Relaxed point defects in Sr4O3H2 (R-3m)

Each is one defect in a periodic cell, named by the atoms that it adds and removes. Nearby atoms may have rearranged, and its site needn't be the most stable one. Unless it was free, the lattice is the bulk crystal's, which may come from another functional.

One Sr vacancy (H18O27Sr35), relaxed in r2SCAN:
80
Lattice="11.0073 0 0 -16.511 -9.5326 0 -1.8346 -1.0592 -12.6944" pbc="T T T"
O -10.981 -10.558 -12.668
O -12.846 -7.417 -12.685
O -9.204 -7.426 -12.689
O -5.524 -7.449 -12.671
O -0.026 -4.258 -12.689
O -7.347 -4.242 -12.653
O -3.627 -4.231 -12.668
O -1.845 -1.065 -12.676
O 1.794 -1.06 -12.671
Sr -14.631 -8.447 -11.243
Sr -7.416 -8.437 -11.236
Sr -9.147 -5.281 -11.174
Sr -5.466 -5.264 -11.164
Sr -0.007 -2.204 -11.236
Sr 3.716 -2.101 -11.164
Sr -11.025 -8.474 -11.13
Sr -1.844 -5.311 -11.13
Sr -3.606 -2.082 -11.041
O -12.913 -9.499 -9.759
O -3.675 -6.434 -9.759
O -9.239 -9.377 -9.672
O -7.284 -6.365 -9.74
O -1.733 -3.312 -9.672
O -5.45 -3.147 -9.695
O 1.853 -3.126 -9.74
O -16.525 -9.541 -9.517
O -10.9 -6.293 -9.441
H -17.29 -9.982 -9.113
Sr -5.434 -7.3 -8.186
Sr 1.968 -1.056 -8.186
Sr -8.975 -7.412 -8.147
Sr -7.27 -4.197 -8.1
Sr 0.101 -4.066 -8.147
Sr -12.759 -7.366 -8.037
Sr -3.511 -4.062 -7.954
Sr 5.735 -1.009 -7.954
H -12.778 -9.592 -7.069
H -3.689 -6.27 -7.069
H -7.1 -6.254 -7.024
H -5.501 -3.176 -7
H 2.041 -3.022 -7.024
H -10.575 -8.27 -6.467
H -1.442 -5.023 -6.467
H -9.502 -5.486 -6.202
H -3.317 -1.915 -6.229
H -7.638 -8.556 -5.904
H -0.221 -2.337 -5.904
H -5.259 -7.671 -5.808
H 1.735 -0.719 -5.808
H -12.939 -7.471 -5.661
H -3.799 -4.348 -5.588
H -7.263 -4.193 -5.629
H 5.342 -1.116 -5.588
Sr -12.893 -9.521 -4.565
Sr -7.344 -6.394 -4.647
Sr -3.685 -6.405 -4.565
Sr 1.798 -3.163 -4.647
Sr -16.627 -9.599 -4.517
Sr -9.299 -9.609 -4.485
Sr -11.102 -6.41 -4.523
Sr -5.488 -3.169 -4.526
Sr -1.964 -3.249 -4.485
O -9.241 -7.43 -3.147
O -0.048 -4.288 -3.147
O -1.92 -1.108 -3.069
O -5.547 -7.436 -2.996
O 1.794 -1.086 -2.996
O -12.85 -7.419 -2.939
O -7.358 -4.248 -2.925
O -3.67 -4.244 -2.877
O 5.497 -1.056 -2.877
Sr -14.701 -8.488 -1.504
Sr -11.038 -8.494 -1.473
Sr -7.375 -8.48 -1.505
Sr -9.179 -5.299 -1.537
Sr -5.523 -5.295 -1.51
Sr -1.867 -5.312 -1.473
Sr -0.024 -2.147 -1.505
Sr 3.66 -2.135 -1.51
Sr -3.686 -2.128 -1.423
